Relaxed structures: P-3m1 SnSe2(0001) on Ibam SiS2(110)

12 cells of SnSe2(0001) on 5 of SiS2(110), with [5-4-10] along [1-13]; the film is strained by +1.7% and −2.1% in the plane and +0.4% along its normal. The learned potential PET-MAD placed the film on the substrate, for up to three pairs of terminations. DFT then relaxed up to 6 Å on each side of the interface, with the rest of the substrate held and the rest of the film rigid, and the same atoms of each slab alone.

The interface (80 S, 96 Se, 40 Si and 48 Sn atoms), relaxed in r2SCAN+rVV10:
264
Lattice="-8.2868 -5.5059 0 11.0491 -11.0119 0 0 0 56" pbc="T T F"
S 2.759 -13.888 6.726
S -0.003 -8.382 6.726
S 5.522 -8.382 6.726
S -2.765 -2.876 6.726
S 2.76 -2.876 6.726
S -0.004 -11.992 7.958
S 5.52 -11.992 7.958
S -2.766 -6.486 7.958
S 2.758 -6.486 7.958
S -0.004 -0.98 7.958
Si 1.38 -13.575 8.32
Si 4.139 -13.576 8.322
Si 6.904 -13.575 8.32
Si -4.148 -8.07 8.322
Si -1.383 -8.069 8.32
Si 1.377 -8.07 8.322
Si 4.142 -8.069 8.32
Si 6.901 -8.07 8.322
Si -1.386 -2.564 8.322
Si 1.38 -2.564 8.32
S -2.764 -9.66 8.66
S 2.76 -9.66 8.66
S 8.285 -9.66 8.66
S -5.526 -4.154 8.66
S -0.002 -4.154 8.66
S 2.759 -13.256 9.913
S -5.528 -7.75 9.913
S -0.003 -7.75 9.913
S 5.521 -7.75 9.913
S -2.766 -2.244 9.913
S 0 -11.245 11.598
S 5.524 -11.245 11.598
S -2.762 -5.739 11.598
S 2.762 -5.739 11.598
S 0 -0.233 11.598
S -2.762 -9.3 12.742
S 2.762 -9.3 12.742
S 8.287 -9.3 12.742
S -5.524 -3.793 12.742
S 0 -3.793 12.742
Si -1.381 -10.864 13.176
Si 1.381 -10.864 13.176
Si 4.143 -10.864 13.176
Si 6.906 -10.864 13.176
Si 9.668 -10.864 13.176
Si -6.906 -5.358 13.176
Si -4.143 -5.358 13.176
Si -1.381 -5.358 13.176
Si 1.381 -5.358 13.176
Si 4.143 -5.358 13.176
S 2.762 -12.428 13.611
S 8.287 -12.428 13.611
S -5.524 -6.922 13.611
S 0 -6.922 13.611
S 5.524 -6.922 13.611
S 2.762 -15.988 14.755
S 0 -10.482 14.755
S 5.524 -10.482 14.755
S -2.762 -4.976 14.755
S 2.762 -4.976 14.755
S 5.524 -14.072 16.409
S -2.762 -8.566 16.409
S 2.762 -8.566 16.409
S 8.287 -8.566 16.409
S 0 -3.06 16.409
S 2.762 -12.127 17.552
S 8.287 -12.127 17.552
S -5.524 -6.621 17.552
S 0 -6.621 17.552
S 5.525 -6.621 17.552
Si 1.381 -13.691 17.987
Si 4.143 -13.691 17.987
Si 6.906 -13.691 17.987
Si -4.143 -8.185 17.987
Si -1.381 -8.185 17.987
Si 1.381 -8.185 17.987
Si 4.143 -8.185 17.987
Si 6.906 -8.185 17.987
Si -1.381 -2.679 17.987
Si 1.381 -2.679 17.987
S 2.762 -15.255 18.421
S 0 -9.749 18.421
S 5.524 -9.749 18.421
S -2.762 -4.243 18.421
S 2.762 -4.243 18.421
S -0.001 -13.299 19.563
S 5.524 -13.303 19.562
S -2.763 -7.788 19.561
S 2.762 -7.797 19.561
S 0.001 -2.29 19.562
S 8.25 -11.31 21.205
S -0.129 -5.789 21.247
S 5.54 -5.782 21.17
S 2.704 -11.308 21.257
S -5.504 -5.782 21.293
S 2.685 -3.891 22.342
S 2.752 -14.88 22.417
S 5.478 -9.367 22.424
S -0.024 -9.347 22.502
Si 4.097 -5.447 22.703
S -2.793 -3.857 22.651
Si 4.112 -10.959 22.821
Si -1.428 -10.924 22.816
Si 6.879 -10.931 22.797
Si 9.635 -10.936 22.785
Si -6.941 -5.463 22.835
Si 1.334 -5.489 22.767
Si 1.346 -10.946 22.869
Si -1.422 -5.473 22.919
Si -4.186 -5.448 22.941
S 2.745 -7.054 23.089
S 5.514 -12.514 23.228
S -0.059 -1.518 23.205
S -0.061 -12.497 23.274
S -2.816 -7.033 23.331
S -2.879 -10.569 24.328
S 2.761 -10.629 24.428
S 8.265 -10.52 24.355
S 0.045 -5.209 24.435
S -5.626 -5.141 24.476
Se 0.511 -13.62 27.509
Se 4.213 -12.724 27.485
Se 7.877 -11.824 27.535
Se 1.404 -9.97 27.529
Se 5.124 -9.045 27.479
Se -4.988 -8.139 27.474
Se -1.325 -7.209 27.501
Se 2.368 -6.296 27.479
Se -7.788 -5.383 27.48
Se -4.053 -4.446 27.512
Se -0.413 -3.515 27.52
Se -2.202 -10.892 27.569
Sn 2.67 -14.251 29.045
Sn -5.613 -5.995 29.034
Sn 1.761 -4.154 29.048
Sn 6.353 -13.332 29.106
Sn 3.595 -10.583 29.05
Sn 7.272 -9.662 29.071
Sn -2.845 -8.737 29.093
Sn 0.825 -7.82 29.071
Sn 4.51 -6.913 29.077
Sn -1.926 -5.069 29.091
Sn -1.011 -1.401 29.106
Sn -0.084 -11.498 29.151
Se 4.811 -14.881 30.632
Se 9.425 -10.263 30.646
Se 2.98 -8.445 30.636
Se -3.481 -6.602 30.644
Se 0.228 -5.68 30.64
Se 3.89 -4.768 30.643
Se 1.16 -2.014 30.634
Se 2.084 -12.119 30.656
Se 5.726 -11.182 30.65
Se -0.704 -9.331 30.684
Se 6.649 -7.549 30.672
Se -2.544 -2.939 30.679
Se 0.5 -13.657 33.683
Se 4.183 -12.74 33.683
Se 7.866 -11.822 33.683
Se -2.262 -10.904 33.683
Se 1.421 -9.987 33.683
Se 5.104 -9.069 33.683
Se -5.024 -8.151 33.683
Se -1.341 -7.234 33.683
Se 2.342 -6.316 33.683
Se -7.787 -5.398 33.683
Se -4.104 -4.481 33.683
Se -0.421 -3.563 33.683
Sn 2.652 -14.27 35.263
Sn 6.335 -13.353 35.263
Sn -0.11 -11.517 35.263
Sn 3.573 -10.6 35.263
Sn 7.256 -9.682 35.263
Sn -2.872 -8.764 35.263
Sn 0.811 -7.847 35.263
Sn 4.494 -6.929 35.263
Sn -5.634 -6.011 35.263
Sn -1.951 -5.094 35.263
Sn 1.732 -4.176 35.263
Sn -1.031 -1.423 35.263
Se 4.805 -14.881 36.842
Se 2.043 -12.128 36.842
Se 5.726 -11.211 36.842
Se 9.409 -10.293 36.842
Se -0.719 -9.376 36.842
Se 2.964 -8.458 36.842
Se 6.647 -7.54 36.842
Se -3.482 -6.622 36.842
Se 0.201 -5.705 36.842
Se 3.885 -4.787 36.842
Se -2.561 -2.952 36.842
Se 1.122 -2.034 36.842
Se 0.5 -13.657 39.929
Se 4.183 -12.74 39.929
Se 7.866 -11.822 39.929
Se -2.262 -10.904 39.929
Se 1.421 -9.987 39.929
Se 5.104 -9.069 39.929
Se -5.024 -8.151 39.929
Se -1.341 -7.234 39.929
Se 2.342 -6.316 39.929
Se -7.787 -5.398 39.929
Se -4.104 -4.481 39.929
Se -0.421 -3.563 39.929
Sn 2.652 -14.27 41.509
Sn 6.335 -13.353 41.509
Sn -0.11 -11.517 41.509
Sn 3.573 -10.6 41.509
Sn 7.256 -9.682 41.509
Sn -2.872 -8.764 41.509
Sn 0.811 -7.847 41.509
Sn 4.494 -6.929 41.509
Sn -5.634 -6.011 41.509
Sn -1.951 -5.094 41.509
Sn 1.732 -4.176 41.509
Sn -1.031 -1.423 41.509
Se 4.805 -14.881 43.088
Se 2.043 -12.128 43.088
Se 5.726 -11.211 43.088
Se 9.409 -10.293 43.088
Se -0.719 -9.376 43.088
Se 2.964 -8.458 43.088
Se 6.647 -7.54 43.088
Se -3.482 -6.622 43.088
Se 0.201 -5.705 43.088
Se 3.885 -4.787 43.088
Se -2.561 -2.952 43.088
Se 1.122 -2.034 43.088
Se 0.494 -13.673 46.126
Se 4.177 -12.756 46.126
Se 7.86 -11.838 46.126
Se -2.269 -10.92 46.126
Se 1.414 -10.003 46.126
Se 5.098 -9.085 46.126
Se -5.031 -8.167 46.126
Se -1.348 -7.25 46.126
Se 2.335 -6.332 46.126
Se -7.793 -5.414 46.126
Se -4.11 -4.497 46.126
Se -0.427 -3.579 46.126
Sn 2.639 -14.289 47.703
Sn 6.322 -13.372 47.703
Sn -0.123 -11.536 47.703
Sn 3.56 -10.619 47.703
Sn 7.243 -9.701 47.703
Sn -2.885 -8.783 47.703
Sn 0.798 -7.866 47.703
Sn 4.481 -6.948 47.703
Sn -5.648 -6.03 47.703
Sn -1.965 -5.113 47.703
Sn 1.718 -4.195 47.703
Sn -1.044 -1.442 47.703
Se 4.79 -14.905 49.274
Se 2.028 -12.152 49.274
Se 5.711 -11.235 49.274
Se 9.394 -10.317 49.274
Se -0.735 -9.399 49.274
Se 2.948 -8.482 49.274
Se 6.632 -7.564 49.274
Se -3.497 -6.646 49.274
Se 0.186 -5.729 49.274
Se 3.869 -4.811 49.274
Se -2.576 -2.976 49.274
Se 1.107 -2.058 49.274

The strained slab of P-3m1 SnSe2(0001) alone (96 Se and 48 Sn atoms), relaxed in r2SCAN+rVV10:
144
Lattice="-8.2868 -5.5059 0 11.0491 -11.0119 0 0 0 35.84" pbc="T T F"
Se 0.517 -13.632 7.033
Se 4.2 -12.715 7.033
Se 7.883 -11.797 7.033
Se -2.245 -10.88 7.033
Se 1.438 -9.962 7.033
Se 5.121 -9.044 7.033
Se -5.007 -8.126 7.033
Se -1.324 -7.209 7.033
Se 2.359 -6.291 7.033
Se -7.77 -5.374 7.033
Se -4.087 -4.456 7.033
Se -0.404 -3.538 7.033
Sn 2.669 -14.248 8.603
Sn 6.352 -13.33 8.603
Sn -0.094 -11.495 8.603
Sn 3.589 -10.577 8.603
Sn 7.272 -9.66 8.603
Sn -2.856 -8.742 8.603
Sn 0.827 -7.824 8.603
Sn 4.51 -6.907 8.603
Sn -5.618 -5.989 8.603
Sn -1.935 -5.071 8.603
Sn 1.748 -4.154 8.603
Sn -1.014 -1.401 8.603
Se 4.816 -14.862 10.181
Se 2.054 -12.11 10.181
Se 5.737 -11.192 10.181
Se 9.42 -10.274 10.181
Se -0.708 -9.357 10.181
Se 2.975 -8.439 10.181
Se 6.657 -7.521 10.181
Se -3.471 -6.604 10.181
Se 0.212 -5.686 10.181
Se 3.895 -4.768 10.181
Se -2.55 -2.933 10.181
Se 1.133 -2.015 10.181
Se 0.5 -13.657 13.217
Se 4.183 -12.74 13.217
Se 7.866 -11.822 13.217
Se -2.262 -10.904 13.217
Se 1.421 -9.987 13.217
Se 5.104 -9.069 13.217
Se -5.024 -8.151 13.217
Se -1.341 -7.234 13.217
Se 2.342 -6.316 13.217
Se -7.787 -5.398 13.217
Se -4.104 -4.481 13.217
Se -0.421 -3.563 13.217
Sn 2.652 -14.27 14.796
Sn 6.335 -13.353 14.796
Sn -0.11 -11.517 14.796
Sn 3.573 -10.6 14.796
Sn 7.256 -9.682 14.796
Sn -2.872 -8.764 14.796
Sn 0.811 -7.847 14.796
Sn 4.494 -6.929 14.796
Sn -5.634 -6.011 14.796
Sn -1.951 -5.094 14.796
Sn 1.732 -4.176 14.796
Sn -1.031 -1.423 14.796
Se 4.805 -14.881 16.376
Se 2.043 -12.128 16.376
Se 5.726 -11.211 16.376
Se 9.409 -10.293 16.376
Se -0.719 -9.376 16.376
Se 2.964 -8.458 16.376
Se 6.647 -7.54 16.376
Se -3.482 -6.622 16.376
Se 0.201 -5.705 16.376
Se 3.885 -4.787 16.376
Se -2.561 -2.952 16.376
Se 1.122 -2.034 16.376
Se 0.5 -13.657 19.462
Se 4.183 -12.74 19.462
Se 7.866 -11.822 19.462
Se -2.262 -10.904 19.462
Se 1.421 -9.987 19.462
Se 5.104 -9.069 19.462
Se -5.024 -8.151 19.462
Se -1.341 -7.234 19.462
Se 2.342 -6.316 19.462
Se -7.787 -5.398 19.462
Se -4.104 -4.481 19.462
Se -0.421 -3.563 19.462
Sn 2.652 -14.27 21.042
Sn 6.335 -13.353 21.042
Sn -0.11 -11.517 21.042
Sn 3.573 -10.6 21.042
Sn 7.256 -9.682 21.042
Sn -2.872 -8.764 21.042
Sn 0.811 -7.847 21.042
Sn 4.494 -6.929 21.042
Sn -5.634 -6.011 21.042
Sn -1.951 -5.094 21.042
Sn 1.732 -4.176 21.042
Sn -1.031 -1.423 21.042
Se 4.805 -14.881 22.622
Se 2.043 -12.128 22.622
Se 5.726 -11.211 22.622
Se 9.409 -10.293 22.622
Se -0.719 -9.376 22.622
Se 2.964 -8.458 22.622
Se 6.647 -7.54 22.622
Se -3.482 -6.622 22.622
Se 0.201 -5.705 22.622
Se 3.885 -4.787 22.622
Se -2.561 -2.952 22.622
Se 1.122 -2.034 22.622
Se 0.494 -13.673 25.659
Se 4.177 -12.756 25.659
Se 7.86 -11.838 25.659
Se -2.269 -10.92 25.659
Se 1.414 -10.003 25.659
Se 5.098 -9.085 25.659
Se -5.031 -8.167 25.659
Se -1.348 -7.25 25.659
Se 2.335 -6.332 25.659
Se -7.793 -5.414 25.659
Se -4.11 -4.497 25.659
Se -0.427 -3.579 25.659
Sn 2.639 -14.289 27.236
Sn 6.322 -13.372 27.236
Sn -0.123 -11.536 27.236
Sn 3.56 -10.619 27.236
Sn 7.243 -9.701 27.236
Sn -2.885 -8.783 27.236
Sn 0.798 -7.866 27.236
Sn 4.481 -6.948 27.236
Sn -5.648 -6.03 27.236
Sn -1.965 -5.113 27.236
Sn 1.718 -4.195 27.236
Sn -1.044 -1.442 27.236
Se 4.79 -14.905 28.808
Se 2.028 -12.152 28.808
Se 5.711 -11.235 28.808
Se 9.394 -10.317 28.808
Se -0.735 -9.399 28.808
Se 2.948 -8.482 28.808
Se 6.632 -7.564 28.808
Se -3.497 -6.646 28.808
Se 0.186 -5.729 28.808
Se 3.869 -4.811 28.808
Se -2.576 -2.976 28.808
Se 1.107 -2.058 28.808
